Relaxed structures: P63/mmc MoS2(0001) on Fm-3m PbF2(111)

7 cells of MoS2(0001) on 4 of PbF2(111), with [1-540] along [10-1]; the film is strained by −0.8% and −0.8% in the plane and +1.0% along its normal. The learned potential PET-MAD placed the film on the substrate, for up to three pairs of terminations. DFT then relaxed up to 6 Å on each side of the interface, with the rest of the substrate held and the rest of the film rigid, and the same atoms of each slab alone.

The strained slab of P63/mmc MoS2(0001) alone (28 Mo and 56 S atoms), relaxed in r2SCAN+rVV10:
84
Lattice="8.335 0 0 -4.1675 7.2183 0 0 0 35.84" pbc="T T F"
S 0.26 0.853 7.05
S 3.237 1.884 7.05
S 6.213 2.915 7.05
S 0.856 3.946 7.05
S 3.832 4.977 7.049
S -1.525 6.008 7.049
S 1.451 7.04 7.05
Mo 2.046 0.508 8.611
Mo 5.022 1.539 8.611
Mo -0.336 2.571 8.611
Mo 2.64 3.602 8.611
Mo 5.617 4.633 8.611
Mo 0.26 5.664 8.611
Mo 3.236 6.696 8.611
S 0.26 0.854 10.171
S 3.236 1.885 10.172
S 6.213 2.916 10.171
S 0.854 3.949 10.172
S 3.831 4.979 10.171
S -1.526 6.01 10.171
S 1.45 7.041 10.171
S 2.044 0.508 13.222
S 5.02 1.539 13.222
S -0.338 2.571 13.222
S 2.639 3.602 13.222
S 5.616 4.633 13.222
S 0.258 5.664 13.222
S 3.234 6.695 13.222
Mo 0.257 0.852 14.784
Mo 3.234 1.883 14.784
Mo 6.21 2.914 14.784
Mo 0.852 3.946 14.784
Mo 3.829 4.977 14.784
Mo -1.529 6.008 14.784
Mo 1.448 7.039 14.784
S 2.043 0.508 16.347
S 5.02 1.54 16.347
S -0.338 2.571 16.347
S 2.639 3.602 16.347
S 5.616 4.633 16.347
S 0.258 5.664 16.347
S 3.234 6.696 16.347
S 0.266 0.852 19.491
S 3.242 1.883 19.491
S 6.219 2.914 19.491
S 0.861 3.945 19.491
S 3.838 4.976 19.491
S -1.52 6.008 19.491
S 1.456 7.039 19.491
Mo 2.052 0.507 21.053
Mo 5.029 1.538 21.053
Mo -0.329 2.57 21.053
Mo 2.648 3.601 21.053
Mo 5.625 4.632 21.053
Mo 0.266 5.663 21.053
Mo 3.243 6.694 21.053
S 0.266 0.851 22.616
S 3.243 1.882 22.616
S 6.22 2.913 22.616
S 0.862 3.944 22.616
S 3.838 4.975 22.616
S -1.52 6.007 22.616
S 1.457 7.038 22.616
S 2.049 0.508 25.668
S 5.025 1.539 25.668
S -0.333 2.57 25.668
S 2.644 3.601 25.668
S 5.621 4.632 25.668
S 0.263 5.663 25.668
S 3.239 6.695 25.668
Mo 0.262 0.85 27.229
Mo 3.239 1.881 27.229
Mo 6.215 2.912 27.229
Mo 0.857 3.943 27.229
Mo 3.834 4.974 27.229
Mo -1.524 6.006 27.229
Mo 1.453 7.037 27.229
S 2.049 0.507 28.791
S 5.026 1.538 28.791
S -0.332 2.569 28.791
S 2.645 3.601 28.791
S 5.621 4.632 28.791
S 0.263 5.663 28.791
S 3.24 6.694 28.791
